Relaxed structures: amorphous Co70B22W8

A learned potential made each cell by melting and quenching, and DFT then relaxed it at 0 K.

A cell of the glass, with its volume free (22 B, 70 Co and 8 W atoms), relaxed in r2SCAN:
100
Lattice="10.0165 0 0 0 10.0165 0 0 0 10.0165" pbc="T T T"
Co 7.677 7.55 0.297
B 6.974 3.166 0.368
Co 0.011 4.787 0.437
B 1.173 1.436 0.482
Co 9.276 0.97 0.578
B 7.844 9.748 0.788
Co 5.485 4.311 0.856
B 4.879 0.581 0.962
Co 1.92 3.304 1.047
Co 4.157 8.754 1.009
Co 7.756 5.2 1.22
Co 6.736 1.455 1.343
Co 2.809 0.809 1.431
Co 5.698 6.552 1.391
W 1.792 7.687 1.508
B 0.802 10.013 1.454
Co 8.748 3.038 1.646
Co 9.349 8.612 1.65
Co 3.485 5.194 1.676
B 1.523 5.302 1.736
Co 4.296 2.634 2.045
Co 9.789 6.229 2.27
W 6.509 8.917 2.271
Co 0.678 1.839 2.57
Co 8.563 0.692 2.83
Co 6.631 3.589 2.81
B 2.974 9.277 2.763
Co 7.714 6.955 2.856
Co 4.76 0.316 2.965
Co 0.331 4.087 3.11
W 4.209 7.388 3.082
B 6.671 1.579 3.236
Co 0.98 9.56 3.277
Co 2.539 3.453 3.462
Co 2.084 6.063 3.555
B 8.349 8.857 3.63
Co 4.513 4.785 3.734
Co 2.688 1.125 3.94
Co 9.983 7.67 4.115
Co 8.387 5.163 4.215
B 0.347 5.712 4.447
Co 6.207 6.169 4.488
Co 6.853 0.172 4.56
W 4.966 2.305 4.6
W 8.33 2.561 4.585
Co 2.706 8.602 4.68
B 6.588 4.06 4.836
B 4.135 0.074 4.877
Co 5.328 8.44 5.042
Co 0.753 2.028 5.08
Co 9.33 9.845 5.117
B 1.268 0.073 5.205
B 1.621 6.768 5.359
Co 7.768 7.847 5.41
B 2.813 2.536 5.461
Co 3.766 6.547 5.481
Co 0.059 4.21 5.681
Co 2.653 4.522 5.679
Co 5.095 4.569 6.155
Co 9.731 6.606 6.294
Co 5.202 0.525 6.435
Co 2.741 0.663 6.408
Co 6.562 2.607 6.527
Co 1.21 8.55 6.563
W 7.743 4.939 6.684
W 7.775 0.494 6.811
Co 5.869 6.752 6.782
B 9.204 8.635 6.924
Co 3.815 8.379 6.96
Co 8.99 2.758 7.144
Co 1.555 2.908 7.147
Co 4.067 2.635 7.222
Co 1.922 6.427 7.32
W 0.323 0.667 7.53
Co 6.271 8.811 7.55
B 2.55 4.545 7.785
Co 8.017 7.222 7.837
Co 0.2 4.903 8.028
Co 4.094 5.851 7.965
B 2.271 9.576 8.034
B 5.877 1.213 8.114
Co 5.885 3.787 8.375
Co 4.127 9.999 8.72
Co 8.676 9.3 8.938
Co 2.492 1.671 8.974
Co 7.634 1.735 9.002
B 1.642 3.791 9.075
Co 8.219 3.992 9.081
Co 6.468 5.809 9.102
Co 2.777 7.863 9.13
Co 0.117 2.625 9.231
Co 0.178 7.245 9.182
Co 5.141 7.66 9.194
B 8.601 5.919 9.292
Co 3.66 3.873 9.418
Co 1.091 9.498 9.631
Co 5.079 2.057 9.698
Co 2.111 5.706 9.727
Co 6.245 9.766 9.698
B 4.278 5.899 9.984

A cell of the glass, with its volume free (22 B, 70 Co and 8 W atoms), relaxed in r2SCAN:
100
Lattice="10.0142 0 0 0 10.0142 0 0 0 10.0142" pbc="T T T"
B 9.546 4.955 0.041
Co 3.526 0.724 0.176
B 7.361 7.967 0.316
B 9.065 1.376 0.412
B 5.095 2.049 0.386
Co 4.099 8.063 0.565
Co 5.987 9.39 0.635
Co 9.057 9.103 0.727
Co 8.165 3.735 0.94
B 6.551 5.059 0.892
Co 0.928 0.723 1.037
Co 8.372 6.329 1.039
Co 7.141 1.461 1.056
Co 3.452 3.212 1.071
B 2.693 5.085 1.392
Co 5.99 6.902 1.401
Co 2.283 7.022 1.44
B 0.988 8.696 1.475
Co 0.541 5.078 1.722
Co 5.74 3.437 1.773
Co 4.86 0.956 2.081
Co 2.904 9.332 2.129
B 8.885 1.057 2.233
Co 0.097 2.733 2.188
Co 2.576 1.569 2.37
Co 9.978 7.238 2.432
Co 7.673 7.911 2.631
Co 7.262 5.182 2.827
W 4.376 5.46 2.789
Co 5.167 8.597 2.836
Co 2.103 3.955 2.927
B 0.693 1.029 3.102
Co 7.804 2.815 3.141
B 5.942 2.104 3.183
B 1.578 8.268 3.215
Co 9.636 9.427 3.201
W 7.099 0.193 3.44
Co 4.1 2.948 3.659
Co 1.802 6.193 3.72
B 6.055 3.862 3.811
Co 9.852 4.01 4.119
Co 4.07 0.564 4.243
Co 8.841 6.209 4.167
Co 3.434 8.039 4.294
Co 1.743 2.235 4.36
W 6.11 6.727 4.516
Co 1.774 9.912 4.549
W 9.157 1.547 4.756
B 3.795 6.098 4.85
Co 8.026 8.449 4.948
Co 6.132 2.176 5.097
Co 2.47 4.477 5.231
W 0.429 7.892 5.151
Co 5.594 9.048 5.23
Co 7.564 4.31 5.342
Co 4.966 4.521 5.379
B 0.864 3.199 5.767
Co 0.379 5.376 5.908
B 3.638 9.246 5.967
W 3.482 2.461 6.125
Co 2.407 6.751 6.154
Co 7.268 0.4 6.283
Co 0.972 1.218 6.46
B 7.593 2.4 6.503
Co 8.36 6.442 6.541
Co 4.596 7.201 6.612
Co 4.913 0.734 6.671
Co 9.344 3.198 6.975
Co 6.846 8.143 7.015
Co 1.924 9.083 6.977
Co 9.274 9.193 6.953
B 8.966 1.177 7.069
Co 5.717 3.119 7.218
Co 6.15 5.555 7.194
Co 3.725 4.887 7.438
B 7.555 3.982 7.526
B 1.775 5.457 7.541
Co 1.686 3.356 7.684
Co 0.664 7.283 7.66
Co 2.713 1.006 7.987
Co 9.857 5.231 8.186
W 4.257 9.076 8.3
Co 2.931 6.929 8.601
Co 0.213 0.764 8.728
Co 7.988 1.972 8.67
Co 8.489 7.465 8.738
Co 5.714 1.088 8.805
Co 3.866 2.94 8.84
B 10.006 8.79 8.807
Co 7.605 9.654 8.825
B 8.664 3.824 8.904
Co 5.841 7.34 8.982
Co 7.486 5.411 9.068
Co 6.217 3.471 9.444
B 2.006 2.021 9.544
Co 1.969 4.823 9.56
Co 1.884 8.95 9.583
Co 0.253 3.015 9.785
W 4.486 5.391 9.953
Co 0.462 6.931 10.006

A cell of the glass, with its volume free (22 B, 70 Co and 8 W atoms), relaxed in r2SCAN:
100
Lattice="10.0034 0 0 0 10.0034 0 0 0 10.0034" pbc="T T T"
Co 9.023 5.611 0.041
Co 6.601 7.011 0.028
B 3.494 9.386 0.006
Co 4.711 5.156 0.069
Co 1.671 8.127 0.081
W 2.288 5.658 0.329
B 7.122 8.967 0.362
W 1.824 0.979 0.462
Co 0.847 3.51 0.451
Co 3.469 3.136 0.648
Co 8.374 3.276 0.816
Co 6.909 1.09 0.948
Co 4.2 7.5 0.87
B 8.623 9.763 0.858
Co 4.432 0.992 1.308
Co 5.865 3.317 1.451
B 6.162 5.418 1.459
Co 0.324 9.085 1.845
Co 9.696 1.425 1.892
Co 0.19 5.724 1.926
W 8.191 7.616 1.97
Co 5.853 9.106 2.021
Co 2.926 9.174 1.997
B 1.702 2.496 2.137
Co 7.91 4.898 2.316
Co 4.257 5.335 2.333
Co 2.17 4.411 2.5
Co 2.169 6.991 2.544
Co 7.959 0.061 2.804
Co 9.945 3.511 2.814
Co 7.786 2.47 3.045
B 0.222 7.438 3.027
Co 3.735 2.611 3.119
Co 6.363 6.573 3.21
Co 4.466 7.683 3.194
B 3.85 0.463 3.252
Co 1.718 0.765 3.266
Co 5.772 1.512 3.263
B 1.369 8.719 3.521
W 6.002 4.272 3.922
Co 8.807 6.379 4.015
Co 0.82 5.17 4.175
Co 9.481 9.093 4.249
Co 1.783 2.975 4.428
Co 3.299 6.034 4.405
Co 9.736 1.636 4.531
Co 5.248 9.678 4.455
Co 7.305 8.291 4.55
Co 3.026 8.791 4.573
B 3.69 3.969 4.705
Co 8.577 4.016 4.729
Co 7.47 0.668 4.982
Co 0.979 7.302 4.969
B 7.117 2.598 5.078
Co 3.187 1.091 5.183
Co 5.08 2.563 5.526
Co 7.134 5.993 5.565
W 5.132 7.402 5.629
B 8.971 7.53 5.68
Co 1.141 9.674 5.821
B 1.237 1.682 6.106
Co 2.021 5.186 6.121
B 6.366 9.323 6.072
Co 0.345 3.511 6.238
Co 4.69 4.965 6.2
Co 9.509 5.62 6.233
Co 2.742 7.431 6.511
Co 8.475 9.201 6.625
Co 2.876 3.067 6.707
W 8.727 1.749 6.865
W 6.975 3.938 6.916
Co 4.378 9.48 6.855
B 4.202 1.52 6.978
B 2.452 0.872 7.163
Co 6.211 1.053 7.204
Co 0.385 7.69 7.315
B 6.284 6.28 7.398
Co 6.647 8.309 7.785
Co 0.28 0.034 7.998
Co 8.274 6.379 7.953
Co 3.241 5.158 8.063
Co 1.142 2.314 8.211
Co 4.854 3.201 8.188
Co 0.84 5.009 8.23
B 5.29 5.147 8.194
Co 2.441 9.086 8.163
Co 9.001 3.731 8.44
B 2.038 6.86 8.376
W 4.443 7.295 8.415
Co 7.875 0.107 8.769
Co 3.607 1.195 8.86
Co 7.049 2.374 9
B 2.401 3.635 8.995
B 0.436 6.744 9.165
Co 5.437 9.593 9.436
Co 6.921 4.684 9.461
Co 8.984 8.117 9.539
Co 9.36 1.614 9.601
B 5.216 2.06 9.817
B 0.127 9.725 9.948

A cell of the glass, with its volume free (22 B, 70 Co and 8 W atoms), relaxed in r2SCAN:
100
Lattice="10.0174 0 0 0 10.0174 0 0 0 10.0174" pbc="T T T"
B 4.31 4.105 0.262
Co 0.089 4.776 0.372
Co 2.386 4.69 0.464
B 8.439 9.976 0.499
Co 7.667 4.945 0.626
Co 7.702 2.024 0.748
Co 5.417 5.759 0.746
B 9.439 2.956 0.864
Co 9.529 6.919 0.878
B 1.981 1.003 0.965
Co 4.996 7.988 1.006
Co 0.009 0.968 1.23
W 1.126 8.76 1.15
Co 3.33 2.581 1.292
Co 2.781 6.846 1.302
Co 3.727 0.093 1.376
Co 5.729 3.418 1.482
W 6.377 9.977 1.607
B 4.939 1.678 2.094
B 1.095 5.578 2.084
Co 1.091 3.312 2.222
B 7.74 3.447 2.191
Co 8.582 8.935 2.175
W 7.344 6.854 2.329
Co 9.027 4.959 2.684
W 3.351 4.762 2.753
B 4.593 8.776 2.757
Co 9.138 2.251 2.948
Co 2.104 1.11 3
Co 4.714 6.731 2.971
Co 6.448 4.689 3.149
Co 2.663 8.558 3.141
Co 6.723 1.936 3.194
Co 9.968 7.192 3.216
B 2.007 6.65 3.283
B 7.75 0.143 3.507
Co 0.21 9.818 3.588
Co 4.556 0.463 3.71
Co 4.327 2.792 3.733
Co 6.326 8.521 3.7
B 2.328 3.01 3.905
W 0.942 4.916 4.314
Co 8.237 3.847 4.737
B 1.982 9.714 4.673
Co 0.655 2.415 4.831
Co 7.099 6.328 4.827
B 5.237 7.067 4.777
Co 5.052 4.909 4.899
Co 8.522 8.546 4.882
Co 8.454 1.368 4.955
Co 3.203 6.361 4.991
Co 1.252 7.819 5.071
Co 6.466 0.303 5.274
Co 2.858 1.379 5.339
Co 6.071 2.812 5.324
W 4.021 8.84 5.476
Co 9.219 6.203 5.649
B 6.406 8.182 5.659
Co 2.746 3.835 5.794
Co 0.227 0.116 5.911
B 4.728 0.976 5.893
B 9.623 1.911 6.558
Co 9.797 3.994 6.604
B 3.994 2.421 6.691
Co 1.37 5.885 6.658
Co 5.238 6.571 6.684
B 3.449 5.442 6.826
Co 7.776 2.584 6.929
Co 7.314 4.938 6.883
Co 2.02 9.459 6.886
Co 8.142 9.847 6.973
Co 4.951 4.126 7.061
Co 0.002 7.926 7.054
Co 7.56 7.471 7.235
Co 1.532 2.058 7.305
Co 5.736 9.169 7.3
Co 2.965 7.411 7.357
Co 5.785 1.652 7.526
Co 3.61 0.737 7.763
Co 1.338 4.348 8.314
Co 9.077 6.082 8.498
B 1.412 8.464 8.529
W 9.352 1.412 8.727
Co 3.441 3.084 8.668
Co 8.565 3.801 8.833
Co 3.735 5.624 8.849
B 6.866 5.867 8.761
Co 5.257 7.356 8.789
B 7.107 2.317 8.91
Co 6.012 4.022 9.035
Co 1.513 0.304 9.141
Co 7.153 0.255 9.056
Co 9.442 8.854 9.067
Co 1.305 6.616 9.214
Co 4.928 9.63 9.336
Co 3.104 8.307 9.576
B 3.19 1.258 9.679
Co 5.25 1.783 9.941
Co 1.268 2.618 9.861
W 7.376 7.784 9.923
